Relaxed surfaces of YTh2GeSi4 (Amm2)

Miller indices refer to the conventional cell with roughly a = 4.3 Å, b = 11.7 Å, c = 6.7 Å. A slab's termination, or an adsorbate's site, needn't be the most stable one. Unless it was free, the lattice is the bulk crystal's, which may come from another functional.

A (010) slab (4 Ge, 16 Si, 8 Th and 4 Y atoms), relaxed in RPBE:
32
Lattice="4.3701 0 0 0 13.6395 0 0 0 27.4296" pbc="T T F"
Ge 2.185 11.384 7.636
Y 0 9.337 7.983
Si 2.185 7.797 9.366
Si 2.185 1.104 9.627
Si 2.185 3.538 9.68
Th 0 12.516 9.747
Si 2.185 10.223 9.759
Th 0 5.635 9.92
Th 0 2.26 11.558
Si 2.185 6.821 11.644
Th 0 9.057 11.657
Si 2.185 0.051 11.78
Si 2.185 11.296 11.937
Si 2.185 4.437 11.973
Ge 2.185 1.729 13.715
Y 0 5.759 13.715
Ge 2.185 8.261 13.715
Y 0 12.648 13.715
Si 2.185 4.437 15.457
Si 2.185 11.296 15.493
Si 2.185 0.051 15.65
Si 2.185 6.821 15.785
Th 0 9.057 15.772
Th 0 2.26 15.872
Th 0 5.635 17.51
Si 2.185 3.538 17.75
Si 2.185 10.223 17.67
Th 0 12.516 17.683
Si 2.185 1.104 17.802
Si 2.185 7.797 18.063
Y 0 9.337 19.446
Ge 2.185 11.384 19.794

A (010) slab with N added as an adsorbate (8 Ge, 1 N, 32 Si, 16 Th and 8 Y atoms), relaxed in RPBE with the first 48 atoms held:
65
Lattice="8.7403 0 0 0 13.6395 0 0 0 27.4296" pbc="T T F"
Ge 2.185 11.384 6.386
Ge 6.555 11.384 6.386
Y 0 9.337 6.733
Y 4.37 9.337 6.733
Si 2.185 7.797 8.116
Si 6.555 7.797 8.116
Si 2.185 1.104 8.377
Si 6.555 1.104 8.377
Si 2.185 3.538 8.43
Si 6.555 3.538 8.43
Si 2.185 10.223 8.509
Si 6.555 10.223 8.509
Th 0 12.516 8.497
Th 4.37 12.516 8.497
Th 0 5.635 8.67
Th 4.37 5.635 8.67
Th 0 2.26 10.308
Th 4.37 2.26 10.308
Si 2.185 6.821 10.394
Si 6.555 6.821 10.394
Th 0 9.057 10.407
Th 4.37 9.057 10.407
Si 2.185 0.051 10.53
Si 6.555 0.051 10.53
Si 2.185 4.437 10.723
Si 6.555 4.437 10.723
Si 2.185 11.296 10.687
Si 6.555 11.296 10.687
Ge 2.185 1.729 12.465
Ge 6.555 1.729 12.465
Y 0 5.759 12.465
Y 4.37 5.759 12.465
Ge 2.185 8.261 12.465
Ge 6.555 8.261 12.465
Y 0 12.648 12.465
Y 4.37 12.648 12.465
Si 2.185 4.437 14.207
Si 6.555 4.437 14.207
Si 2.185 11.296 14.243
Si 6.555 11.296 14.243
Si 2.185 0.051 14.4
Si 6.555 0.051 14.4
Si 2.185 6.821 14.535
Si 6.555 6.821 14.535
Th 0 9.057 14.522
Th 4.37 9.057 14.522
Th 0 2.26 14.622
Th 4.37 2.26 14.622
Th 8.724 5.627 16.264
Si 2.184 10.085 16.45
Si 6.535 10.29 16.423
Th 0.034 12.51 16.434
Si 2.173 3.535 16.48
Si 6.544 3.532 16.496
Th 4.344 5.729 16.472
Th 4.345 12.504 16.456
Si 2.191 1.111 16.552
Si 6.56 1.099 16.557
Si 6.658 7.89 16.694
Si 2.032 7.622 17.154
N 3.513 7.154 17.986
Y 4.358 9.206 18.243
Y 8.713 9.401 18.269
Ge 2.195 11.389 18.515
Ge 6.55 11.398 18.567

A (010) slab (8 Ge, 32 Si, 16 Th and 8 Y atoms), relaxed in RPBE with the first 48 atoms held:
64
Lattice="8.7403 0 0 0 13.6395 0 0 0 27.4296" pbc="T T F"
Ge 2.185 11.384 6.386
Ge 6.555 11.384 6.386
Y 0 9.337 6.733
Y 4.37 9.337 6.733
Si 2.185 7.797 8.116
Si 6.555 7.797 8.116
Si 2.185 1.104 8.377
Si 6.555 1.104 8.377
Si 2.185 3.538 8.43
Si 6.555 3.538 8.43
Si 2.185 10.223 8.509
Si 6.555 10.223 8.509
Th 0 12.516 8.497
Th 4.37 12.516 8.497
Th 0 5.635 8.67
Th 4.37 5.635 8.67
Th 0 2.26 10.308
Th 4.37 2.26 10.308
Si 2.185 6.821 10.394
Si 6.555 6.821 10.394
Th 0 9.057 10.407
Th 4.37 9.057 10.407
Si 2.185 0.051 10.53
Si 6.555 0.051 10.53
Si 2.185 4.437 10.723
Si 6.555 4.437 10.723
Si 2.185 11.296 10.687
Si 6.555 11.296 10.687
Ge 2.185 1.729 12.465
Ge 6.555 1.729 12.465
Y 0 5.759 12.465
Y 4.37 5.759 12.465
Ge 2.185 8.261 12.465
Ge 6.555 8.261 12.465
Y 0 12.648 12.465
Y 4.37 12.648 12.465
Si 2.185 4.437 14.207
Si 6.555 4.437 14.207
Si 2.185 11.296 14.243
Si 6.555 11.296 14.243
Si 2.185 0.051 14.4
Si 6.555 0.051 14.4
Si 2.185 6.821 14.535
Si 6.555 6.821 14.535
Th 0 9.057 14.522
Th 4.37 9.057 14.522
Th 0 2.26 14.622
Th 4.37 2.26 14.622
Th 0.001 5.638 16.264
Th 4.37 5.638 16.266
Si 2.185 10.22 16.422
Si 6.555 10.218 16.421
Th 0 12.512 16.433
Th 4.369 12.512 16.433
Si 2.185 3.541 16.498
Si 6.555 3.541 16.498
Si 2.184 1.104 16.553
Si 6.555 1.104 16.553
Si 2.185 7.795 16.823
Si 6.556 7.794 16.824
Y 0 9.338 18.199
Y 4.368 9.339 18.198
Ge 2.183 11.393 18.543
Ge 6.553 11.387 18.542
